Relaxed structures from a DFT study of CH3CH(CH3)NCCHNC(C)CH3 adsorbed on Al/Co-terminated CoAl(110)

They can include metastable forms and reference structures, such as a clean host or a free molecule. Learned potentials proposed many of the starting structures, and made any amorphous part.

A slab (Al56C8Co56H11N2), relaxed in rev-vdW-DF2 with the first 56 atoms held:
133
Lattice="13.9062 0 0 -4.6354 11.472 0 0 0 25" pbc="T T F"
Al 0 0 6
Al 6.953 0 6
Co 4.635 0.819 6
Co 11.589 0.819 6
Al 2.318 1.639 6
Al 9.271 1.639 6
Co 0 2.458 6
Co 6.953 2.458 6
Al 4.635 3.278 6
Al 11.589 3.278 6
Co 2.318 4.097 6
Co 9.271 4.097 6
Al 0 4.917 6
Al 6.953 4.917 6
Co -2.318 5.736 6
Co 4.635 5.736 6
Al 2.318 6.555 6
Al 9.271 6.555 6
Co 0 7.375 6
Co 6.953 7.375 6
Al -2.318 8.194 6
Al 4.635 8.194 6
Co 2.318 9.014 6
Co 9.271 9.014 6
Al 0 9.833 6
Al 6.953 9.833 6
Co -2.318 10.653 6
Co 4.635 10.653 6
Al 3.477 0 8.007
Al 10.43 0 8.007
Co 1.159 0.819 8.007
Co 8.112 0.819 8.007
Al 5.794 1.639 8.007
Al 12.747 1.639 8.007
Co 3.477 2.458 8.007
Co 10.43 2.458 8.007
Al 1.159 3.278 8.007
Al 8.112 3.278 8.007
Co -1.159 4.097 8.007
Co 5.794 4.097 8.007
Al 3.477 4.917 8.007
Al 10.43 4.917 8.007
Co 1.159 5.736 8.007
Co 8.112 5.736 8.007
Al -1.159 6.555 8.007
Al 5.794 6.555 8.007
Co 3.477 7.375 8.007
Co 10.43 7.375 8.007
Al 1.159 8.194 8.007
Al 8.112 8.194 8.007
Co -1.159 9.014 8.007
Co 5.794 9.014 8.007
Al -3.477 9.833 8.007
Al 3.477 9.833 8.007
Co 1.159 10.653 8.007
Co 8.112 10.653 8.007
Al 0.005 0.003 10.007
Co 4.621 0.822 9.994
Co 11.589 0.847 10
Al 2.311 1.639 10.017
Al 9.285 1.66 9.983
Co -0.008 2.462 10
Co 6.966 2.451 10.004
Al 4.64 3.275 10.004
Al 11.581 3.281 10.05
Co 2.317 4.095 9.995
Co 9.263 4.084 10.031
Al 0.003 4.916 10.017
Al 6.951 4.911 10.019
Co -2.307 5.737 9.99
Co 4.626 5.753 10.021
Al 2.31 6.548 10.007
Al 9.274 6.558 10.001
Co 0.009 7.375 10
Co 6.934 7.385 10.024
Al -2.31 8.196 10.013
Al 4.638 8.194 9.995
Co 2.331 8.998 10.026
Co 9.282 9.012 9.99
Al -0.007 9.827 10.001
Al 6.974 9.83 9.998
Co 4.637 10.629 10.026
Co -2.32 10.652 9.994
Al 2.285 11.453 9.975
Co 8.079 0.913 11.844
Co 1.145 0.808 11.94
Co 3.482 2.458 11.937
Co 5.779 4.075 11.935
Co 1.177 5.739 11.942
Co 8.143 5.738 11.923
Co 10.45 7.372 11.934
Co -1.146 9.025 11.937
Co 8.142 10.649 11.923
Co 1.106 10.658 11.909
Co -1.137 4.11 11.955
Co 3.528 7.439 12.013
Co 5.822 8.945 12.022
Al 5.856 11.431 11.983
Al 3.455 0.012 12.135
Al 5.787 1.643 12.133
Al 12.755 1.644 12.142
Co 10.375 2.365 12.075
Al 1.17 3.266 12.132
Al 3.479 4.896 12.113
Al 10.447 4.927 12.06
Al -1.142 6.574 12.128
Al 8.161 8.18 12.108
Al -3.459 9.823 12.14
Al 5.85 6.452 12.185
Al 1.172 8.207 12.151
Al 3.383 9.966 12.196
Al 8.07 3.366 12.364
C 4.702 8 13.245
C 9.037 1.12 13.456
N 9.215 2.471 13.768
N 4.528 10.254 13.814
C 5.198 9.052 14.07
C 9.483 0.016 14.274
H 10.99 4.466 14.655
H 9.287 4.978 14.878
H 10.132 0.119 15.148
C 9.622 2.845 15.15
C 10.072 4.292 15.24
H 6.894 9.679 15.244
H 6.583 7.923 15.25
C 6.104 8.911 15.253
H 10.475 2.202 15.437
H 7.604 3.261 15.827
H 8.072 1.552 16.008
C 8.435 2.587 16.086
H 5.528 9.018 16.189
H 10.292 4.55 16.287
H 8.723 2.776 17.13

A slab (Al56C8Co56H11N2), relaxed in rev-vdW-DF2 with the first 56 atoms held:
133
Lattice="13.9062 0 0 -4.6354 11.472 0 0 0 25" pbc="T T F"
Al 0 0 6
Al 6.953 0 6
Co 4.635 0.819 6
Co 11.589 0.819 6
Al 2.318 1.639 6
Al 9.271 1.639 6
Co 0 2.458 6
Co 6.953 2.458 6
Al 4.635 3.278 6
Al 11.589 3.278 6
Co 2.318 4.097 6
Co 9.271 4.097 6
Al 0 4.917 6
Al 6.953 4.917 6
Co -2.318 5.736 6
Co 4.635 5.736 6
Al 2.318 6.555 6
Al 9.271 6.555 6
Co 0 7.375 6
Co 6.953 7.375 6
Al -2.318 8.194 6
Al 4.635 8.194 6
Co 2.318 9.014 6
Co 9.271 9.014 6
Al 0 9.833 6
Al 6.953 9.833 6
Co -2.318 10.653 6
Co 4.635 10.653 6
Al 3.477 0 8.007
Al 10.43 0 8.007
Co 1.159 0.819 8.007
Co 8.112 0.819 8.007
Al 5.794 1.639 8.007
Al 12.747 1.639 8.007
Co 3.477 2.458 8.007
Co 10.43 2.458 8.007
Al 1.159 3.278 8.007
Al 8.112 3.278 8.007
Co -1.159 4.097 8.007
Co 5.794 4.097 8.007
Al 3.477 4.917 8.007
Al 10.43 4.917 8.007
Co 1.159 5.736 8.007
Co 8.112 5.736 8.007
Al -1.159 6.555 8.007
Al 5.794 6.555 8.007
Co 3.477 7.375 8.007
Co 10.43 7.375 8.007
Al 1.159 8.194 8.007
Al 8.112 8.194 8.007
Co -1.159 9.014 8.007
Co 5.794 9.014 8.007
Al -3.477 9.833 8.007
Al 3.477 9.833 8.007
Co 1.159 10.653 8.007
Co 8.112 10.653 8.007
Al 0.004 0.002 10.007
Co 4.621 0.822 9.994
Co 11.587 0.846 9.997
Al 2.311 1.639 10.017
Al 9.284 1.66 9.981
Co -0.007 2.463 9.998
Co 6.966 2.45 10.004
Al 4.64 3.275 10.004
Al 11.581 3.283 10.047
Co 2.317 4.095 9.995
Co 9.263 4.086 10.031
Al 0.003 4.917 10.018
Al 6.951 4.91 10.018
Co -2.307 5.738 9.991
Co 4.627 5.753 10.02
Al 2.309 6.548 10.007
Al 9.275 6.558 10.002
Co 0.008 7.375 10
Co 6.934 7.384 10.025
Al -2.31 8.195 10.014
Al 4.638 8.194 9.996
Co 2.331 8.998 10.027
Co 9.281 9.012 9.991
Al -0.007 9.827 10
Al 6.973 9.83 9.999
Co 4.637 10.629 10.027
Co -2.32 10.652 9.995
Al 2.286 11.453 9.977
Co 8.086 0.91 11.845
Co 1.146 0.807 11.94
Co 3.483 2.457 11.937
Co 5.781 4.074 11.935
Co 1.178 5.739 11.943
Co 8.143 5.738 11.923
Co 10.448 7.371 11.937
Co -1.146 9.025 11.937
Co 8.14 10.648 11.924
Co 1.105 10.656 11.909
Co -1.137 4.109 11.955
Co 3.526 7.438 12.013
Co 5.818 8.947 12.026
Al 5.854 11.433 11.986
Al 3.455 0.012 12.135
Al 5.79 1.641 12.133
Al 12.756 1.641 12.122
Co 10.373 2.372 12.06
Al 1.172 3.266 12.131
Al 3.48 4.896 12.113
Al 10.449 4.928 12.065
Al -1.142 6.573 12.131
Al 8.159 8.18 12.11
Al -3.461 9.823 12.141
Al 5.849 6.452 12.184
Al 1.171 8.206 12.152
Al 3.381 9.967 12.199
Al 8.073 3.359 12.359
C 4.697 8.001 13.246
C 9.046 1.118 13.464
N 9.216 2.47 13.771
N 4.515 10.251 13.825
C 5.182 9.051 14.08
C 9.472 0.014 14.289
H 11.675 3.531 14.796
H 9.602 5.031 14.823
H 11.547 1.79 15.107
C 9.635 2.873 15.149
H 10.112 0.112 15.171
H 8.035 4.347 15.317
H 6.558 7.915 15.267
C 6.084 8.905 15.267
H 6.877 9.67 15.261
C 11.141 2.772 15.39
C 9.123 4.273 15.465
H 9.12 2.161 15.823
H 5.504 9.015 16.2
H 11.361 2.942 16.455
H 9.353 4.527 16.511

A slab (Al56C8Co56H11N2), relaxed in rev-vdW-DF2 with the first 56 atoms held:
133
Lattice="13.9062 0 0 -4.6354 11.472 0 0 0 25" pbc="T T F"
Al 0 0 6
Al 6.953 0 6
Co 4.635 0.819 6
Co 11.589 0.819 6
Al 2.318 1.639 6
Al 9.271 1.639 6
Co 0 2.458 6
Co 6.953 2.458 6
Al 4.635 3.278 6
Al 11.589 3.278 6
Co 2.318 4.097 6
Co 9.271 4.097 6
Al 0 4.917 6
Al 6.953 4.917 6
Co -2.318 5.736 6
Co 4.635 5.736 6
Al 2.318 6.555 6
Al 9.271 6.555 6
Co 0 7.375 6
Co 6.953 7.375 6
Al -2.318 8.194 6
Al 4.635 8.194 6
Co 2.318 9.014 6
Co 9.271 9.014 6
Al 0 9.833 6
Al 6.953 9.833 6
Co -2.318 10.653 6
Co 4.635 10.653 6
Al 3.477 0 8.007
Al 10.43 0 8.007
Co 1.159 0.819 8.007
Co 8.112 0.819 8.007
Al 5.794 1.639 8.007
Al 12.747 1.639 8.007
Co 3.477 2.458 8.007
Co 10.43 2.458 8.007
Al 1.159 3.278 8.007
Al 8.112 3.278 8.007
Co -1.159 4.097 8.007
Co 5.794 4.097 8.007
Al 3.477 4.917 8.007
Al 10.43 4.917 8.007
Co 1.159 5.736 8.007
Co 8.112 5.736 8.007
Al -1.159 6.555 8.007
Al 5.794 6.555 8.007
Co 3.477 7.375 8.007
Co 10.43 7.375 8.007
Al 1.159 8.194 8.007
Al 8.112 8.194 8.007
Co -1.159 9.014 8.007
Co 5.794 9.014 8.007
Al -3.477 9.833 8.007
Al 3.477 9.833 8.007
Co 1.159 10.653 8.007
Co 8.112 10.653 8.007
Al 6.957 0.007 10.008
Al 13.899 0 10.017
Co 4.636 0.826 9.99
Co 11.58 0.818 9.993
Al 2.317 1.646 10.009
Al 9.269 1.639 10.018
Co -0.003 2.449 9.992
Co 6.958 2.461 9.993
Al 4.639 3.279 10.018
Al 11.579 3.272 10.002
Co 2.321 4.112 10.007
Co 9.274 4.105 10.003
Al -0.028 4.893 9.977
Al 6.96 4.919 10.008
Co 4.626 5.733 10.032
Co -2.326 5.755 10.027
Al 2.34 6.561 9.979
Al 9.266 6.551 10.008
Co -0.022 7.385 10.027
Co 6.955 7.378 9.991
Al -2.316 8.198 9.996
Al 4.635 8.186 10.046
Co 2.34 9.005 9.997
Co 9.284 9.001 10.019
Al 6.949 9.831 10.006
Al 0.003 9.855 9.999
Co -2.319 10.635 10.027
Co 4.635 10.646 9.998
Co 1.233 5.681 11.847
Co 1.161 0.835 11.937
Co 8.1 0.824 11.941
Co 3.478 2.466 11.941
Co 10.438 2.465 11.939
Co -1.171 4.044 11.91
Co 5.82 4.115 11.929
Co 8.133 5.747 11.942
Co 8.076 10.64 11.93
Co 1.162 10.686 11.925
Co 3.366 7.363 12.047
Co 10.517 7.4 12.016
Al 1.137 8.268 11.985
Co 5.801 9.031 11.952
Co -1.212 9.062 12.024
Al 3.475 0.048 12.114
Al 10.415 0.018 12.14
Al 12.746 1.611 12.133
Al 5.794 1.665 12.135
Al 1.168 3.272 12.13
Al 8.125 3.278 12.134
Al 5.814 6.564 12.074
Al 8.105 8.2 12.11
Al 3.477 9.85 12.123
Al 10.45 4.921 12.155
Al -1.059 6.421 12.205
Al -3.558 9.912 12.191
Al 3.552 4.854 12.318
C -2.464 8.308 13.251
C 1.773 6.515 13.464
N 3.117 6.223 13.712
N -0.396 7.395 13.826
C -1.308 8.427 14.078
C 0.876 7.292 14.287
H 4.421 8.445 14.722
H 4.828 5.986 14.813
C 3.813 6.38 15.02
H 1.181 7.869 15.163
C -1.147 9.329 15.262
H -0.16 9.82 15.257
H -1.92 10.107 15.259
C 3.979 7.816 15.509
H 3.111 4.431 15.687
H 3.032 8.275 15.83
C 3.158 5.466 16.057
H -1.238 8.749 16.197
H 2.134 5.794 16.292
H 4.658 7.825 16.375
H 3.742 5.475 16.988

A slab (Al56C8Co56H11N2), relaxed in rev-vdW-DF2 with the first 56 atoms held:
133
Lattice="13.9062 0 0 -4.6354 11.472 0 0 0 25" pbc="T T F"
Al 0 0 6
Al 6.953 0 6
Co 4.635 0.819 6
Co 11.589 0.819 6
Al 2.318 1.639 6
Al 9.271 1.639 6
Co 0 2.458 6
Co 6.953 2.458 6
Al 4.635 3.278 6
Al 11.589 3.278 6
Co 2.318 4.097 6
Co 9.271 4.097 6
Al 0 4.917 6
Al 6.953 4.917 6
Co -2.318 5.736 6
Co 4.635 5.736 6
Al 2.318 6.555 6
Al 9.271 6.555 6
Co 0 7.375 6
Co 6.953 7.375 6
Al -2.318 8.194 6
Al 4.635 8.194 6
Co 2.318 9.014 6
Co 9.271 9.014 6
Al 0 9.833 6
Al 6.953 9.833 6
Co -2.318 10.653 6
Co 4.635 10.653 6
Al 3.477 0 8.007
Al 10.43 0 8.007
Co 1.159 0.819 8.007
Co 8.112 0.819 8.007
Al 5.794 1.639 8.007
Al 12.747 1.639 8.007
Co 3.477 2.458 8.007
Co 10.43 2.458 8.007
Al 1.159 3.278 8.007
Al 8.112 3.278 8.007
Co -1.159 4.097 8.007
Co 5.794 4.097 8.007
Al 3.477 4.917 8.007
Al 10.43 4.917 8.007
Co 1.159 5.736 8.007
Co 8.112 5.736 8.007
Al -1.159 6.555 8.007
Al 5.794 6.555 8.007
Co 3.477 7.375 8.007
Co 10.43 7.375 8.007
Al 1.159 8.194 8.007
Al 8.112 8.194 8.007
Co -1.159 9.014 8.007
Co 5.794 9.014 8.007
Al -3.477 9.833 8.007
Al 3.477 9.833 8.007
Co 1.159 10.653 8.007
Co 8.112 10.653 8.007
Al 6.939 0.012 10.002
Co 4.622 0.826 9.988
Co 11.594 0.795 10.03
Al 2.311 1.643 10.014
Al 9.267 1.648 10.004
Co -0.004 2.452 10.002
Co 6.946 2.464 9.991
Al 4.632 3.281 10.012
Al 11.592 3.277 10.01
Co 2.319 4.101 10
Co 9.274 4.098 9.991
Al 0.007 4.915 10.018
Al 6.953 4.916 10.006
Co -2.304 5.73 9.988
Co 4.629 5.745 10.004
Al 9.28 6.546 10.013
Al 2.317 6.555 10.005
Co 0.012 7.377 9.995
Co 6.954 7.401 10.046
Al -2.306 8.193 9.992
Al 4.635 8.188 9.981
Co 2.329 9.014 10.001
Co 9.253 9.007 10.034
Al 0.001 9.836 9.997
Al 6.955 9.829 10.026
Co 4.633 10.637 10.012
Co -2.321 10.661 9.979
Al 9.255 11.464 10.043
Co 1.159 0.827 11.946
Co 8.086 0.856 11.914
Co 3.468 2.466 11.94
Co 10.431 2.492 11.933
Co -1.159 4.095 11.94
Co 5.795 4.085 11.935
Co 8.118 5.704 11.93
Co 1.19 5.753 11.938
Co 10.49 7.37 11.905
Co -1.139 9.016 11.921
Co 1.117 10.662 11.916
Co 3.57 7.409 11.977
Al -3.445 9.836 12.017
Al 3.471 0.009 12.125
Al 10.347 0.081 12.112
Al 5.777 1.64 12.13
Al 12.736 1.643 12.137
Al 1.158 3.291 12.131
Al 8.111 3.28 12.14
Al 3.498 4.926 12.146
Al 10.438 4.93 12.129
Al 5.845 6.498 12.141
Al -1.126 6.553 12.124
Al 1.182 8.208 12.121
Co 5.736 8.988 12.073
Al 3.382 9.933 12.127
Co 7.981 10.631 12.091
Al 8.206 8.079 12.243
C 4.37 8.478 13.296
C 6.685 9.787 13.515
N 8.002 9.38 13.706
H -3.403 8.528 14.606
C 4.122 8.957 14.578
H -3.387 10.322 14.589
C 5.951 10.444 14.617
H 2.506 7.586 14.974
C -3.806 9.434 15.09
C 8.583 9.448 15.084
N 4.827 10.013 15.12
H 6.407 11.306 15.123
H 8.367 7.316 15.427
C 3.029 8.419 15.46
H 8.249 10.392 15.545
H 2.308 9.214 15.708
H 6.924 8.264 15.886
C 8.023 8.262 15.876
H -3.445 9.447 16.13
H 3.457 8.063 16.411
H 8.378 8.303 16.915
